Relaxed structures: Fm-3m AgBr(100) on I4mm Pb2ZrTiO6(110) [perovskite (100)]

2 cells of AgBr(100) on 1 of Pb2ZrTiO6(110), with [010] along [1-11]; the film is strained by +2.1% and −1.0% in the plane and −0.3% along its normal. The learned potential PET-MAD placed the film on the substrate, for up to three pairs of terminations. DFT then relaxed up to 6 Å on each side of the interface, with the rest of the substrate held and the rest of the film rigid, and the same atoms of each slab alone.

The interface (16 Ag, 16 Br, 30 O, 10 Pb, 5 Ti and 5 Zr atoms), relaxed in r2SCAN+rVV10:
82
Lattice="5.7721 0 0 -0.1768 5.7694 0 0 0 56" pbc="T T F"
Pb 1.294 1.429 7.592
O 4.803 1.557 7.565
O 1.717 3.702 7.694
Pb 4.093 3.868 7.667
Ti 1.471 4.09 9.518
O -0.027 5.159 9.458
O 2.817 5.53 9.481
Zr 4.496 1.132 9.559
O 3.432 2.859 9.616
O 0.627 2.264 9.66
O 1.743 3.917 11.527
O 4.72 1.108 11.649
Pb 4.185 4.1 11.621
Pb 1.432 1.331 11.675
Ti 4.495 1.239 13.606
O 0.276 2.449 13.606
O 3.178 2.515 13.606
Zr 1.508 4.136 13.606
O 3.156 5.418 13.606
O 0.105 5.496 13.606
O 4.691 1.049 15.556
Pb 1.448 1.395 15.615
Pb 4.246 4.279 15.615
O 1.716 3.934 15.674
Zr 4.482 1.251 17.624
O 0.358 2.534 17.624
O 3.08 2.611 17.624
Ti 1.52 4.124 17.624
O 3.074 5.334 17.624
O 0.204 5.4 17.624
Pb 1.448 1.395 19.633
O 1.716 3.934 19.575
Pb 4.246 4.279 19.633
O 4.691 1.049 19.692
Ti 4.483 1.251 21.631
O 3.175 2.51 21.606
Zr 1.515 4.13 21.623
O 3.16 5.413 21.597
O 0.255 2.457 21.651
O 0.106 5.483 21.692
O 4.585 1.043 23.614
O 1.78 3.959 23.7
Pb 4.323 4.299 23.663
Pb 1.462 1.367 23.766
O 0.208 2.675 25.526
Ti 1.527 4.135 25.537
O 0.306 5.5 25.536
Zr 4.466 1.236 25.633
O 2.924 2.449 25.738
O 3.15 5.234 25.676
Ag 1.745 1.261 27.722
Ag 4.373 4.073 27.68
Br 1.497 4.139 28.293
Br 4.685 1.196 28.393
Br 1.681 1.216 31.048
Br 4.438 4.094 31.048
Ag 4.549 1.207 31.224
Ag 1.545 4.093 31.165
Ag 1.68 1.223 33.965
Br 4.566 1.223 33.965
Br 1.591 4.107 33.965
Ag 4.478 4.107 33.965
Br 1.68 1.223 36.826
Ag 4.566 1.223 36.826
Ag 1.591 4.107 36.826
Br 4.478 4.107 36.826
Ag 1.68 1.223 39.687
Br 4.566 1.223 39.687
Br 1.591 4.107 39.687
Ag 4.478 4.107 39.687
Br 1.68 1.223 42.548
Ag 4.566 1.223 42.548
Ag 1.591 4.107 42.548
Br 4.478 4.107 42.548
Br 4.579 1.232 45.353
Br 1.605 4.117 45.353
Ag 1.692 1.232 45.555
Ag 4.489 4.117 45.555
Ag 4.575 1.231 48.122
Ag 1.6 4.115 48.122
Br 1.688 1.233 48.402
Br 4.485 4.118 48.402

The strained slab of Fm-3m AgBr(100) alone (16 Ag and 16 Br atoms), relaxed in r2SCAN+rVV10:
32
Lattice="5.7721 0 0 -0.1768 5.7694 0 0 0 33.6" pbc="T T F"
Br 4.326 1.649 6.679
Br 1.358 4.528 6.691
Ag 1.372 1.746 7.02
Ag 4.181 4.641 7.017
Ag 4.628 1.213 9.517
Ag 1.648 4.1 9.534
Br 1.735 1.229 9.711
Br 4.528 4.112 9.709
Ag 1.715 1.243 12.515
Br 4.601 1.243 12.515
Br 1.627 4.128 12.515
Ag 4.513 4.128 12.515
Br 1.715 1.243 15.376
Ag 4.601 1.243 15.376
Ag 1.627 4.128 15.376
Br 4.513 4.128 15.376
Ag 1.715 1.243 18.237
Br 4.601 1.243 18.237
Br 1.627 4.128 18.237
Ag 4.513 4.128 18.237
Br 1.715 1.243 21.098
Ag 4.601 1.243 21.098
Ag 1.627 4.128 21.098
Br 4.513 4.128 21.098
Br 4.614 1.252 23.903
Br 1.64 4.137 23.903
Ag 1.727 1.252 24.105
Ag 4.525 4.137 24.105
Ag 4.61 1.251 26.672
Ag 1.636 4.135 26.672
Br 1.723 1.253 26.953
Br 4.521 4.138 26.953

The interface (16 Ag, 16 Br, 30 O, 10 Pb, 5 Ti and 5 Zr atoms), relaxed in r2SCAN+rVV10:
82
Lattice="5.7721 0 0 -0.1768 5.7694 0 0 0 56" pbc="T T F"
O 0.216 2.483 7.467
O 0.097 5.491 7.532
O 3.113 5.479 7.475
O 3.178 2.519 7.554
Zr 1.514 4.131 7.551
Ti 4.5 1.241 7.651
Pb 1.519 1.359 9.344
Pb 4.305 4.229 9.319
O 4.66 1.079 9.446
O 1.671 3.965 9.498
Zr 4.483 1.246 11.527
O 0.354 2.541 11.516
O 3.076 2.591 11.479
Ti 1.515 4.126 11.519
O 3.079 5.32 11.512
O 0.221 5.396 11.502
O 1.716 3.934 13.444
Pb 1.448 1.395 13.502
Pb 4.246 4.279 13.502
O 4.691 1.049 13.561
Ti 4.495 1.239 15.512
O 0.276 2.449 15.512
O 3.178 2.515 15.512
Zr 1.508 4.136 15.512
O 3.156 5.418 15.512
O 0.105 5.496 15.512
O 4.691 1.049 17.462
Pb 1.448 1.395 17.521
Pb 4.246 4.279 17.521
O 1.716 3.934 17.58
Zr 4.482 1.251 19.53
O 0.358 2.534 19.53
O 3.08 2.611 19.53
Ti 1.52 4.124 19.53
O 3.074 5.334 19.53
O 0.204 5.4 19.53
Pb 1.483 1.424 21.472
O 1.695 3.914 21.478
Pb 4.344 4.347 21.52
O 4.681 1.014 21.595
O 0.374 2.345 23.429
O 0.004 5.32 23.515
Ti 4.525 1.276 23.592
O 3.272 2.616 23.619
Zr 1.605 4.125 23.567
O 3.071 5.535 23.576
Pb 1.444 1.451 25.428
Pb 4.609 4.389 25.386
O 4.866 1.038 25.488
O 1.278 3.776 25.609
Ag 4.442 1.315 28.006
Ag 1.563 4.198 27.975
Br 1.588 1.244 28.468
Br 4.388 4.151 28.468
Br 4.474 1.272 31.136
Br 1.51 4.148 31.14
Ag 1.586 1.265 31.268
Ag 4.4 4.16 31.263
Br 1.593 1.264 34.041
Ag 4.479 1.264 34.041
Ag 1.505 4.149 34.041
Br 4.391 4.149 34.041
Ag 1.593 1.264 36.902
Br 4.479 1.264 36.902
Br 1.505 4.149 36.902
Ag 4.391 4.149 36.902
Br 1.593 1.264 39.763
Ag 4.479 1.264 39.763
Ag 1.505 4.149 39.763
Br 4.391 4.149 39.763
Ag 1.593 1.264 42.624
Br 4.479 1.264 42.624
Br 1.505 4.149 42.624
Ag 4.391 4.149 42.624
Br 1.606 1.273 45.429
Br 4.404 4.158 45.429
Ag 4.491 1.274 45.631
Ag 1.516 4.158 45.631
Ag 1.602 1.272 48.198
Ag 4.4 4.157 48.198
Br 4.487 1.275 48.479
Br 1.512 4.159 48.479
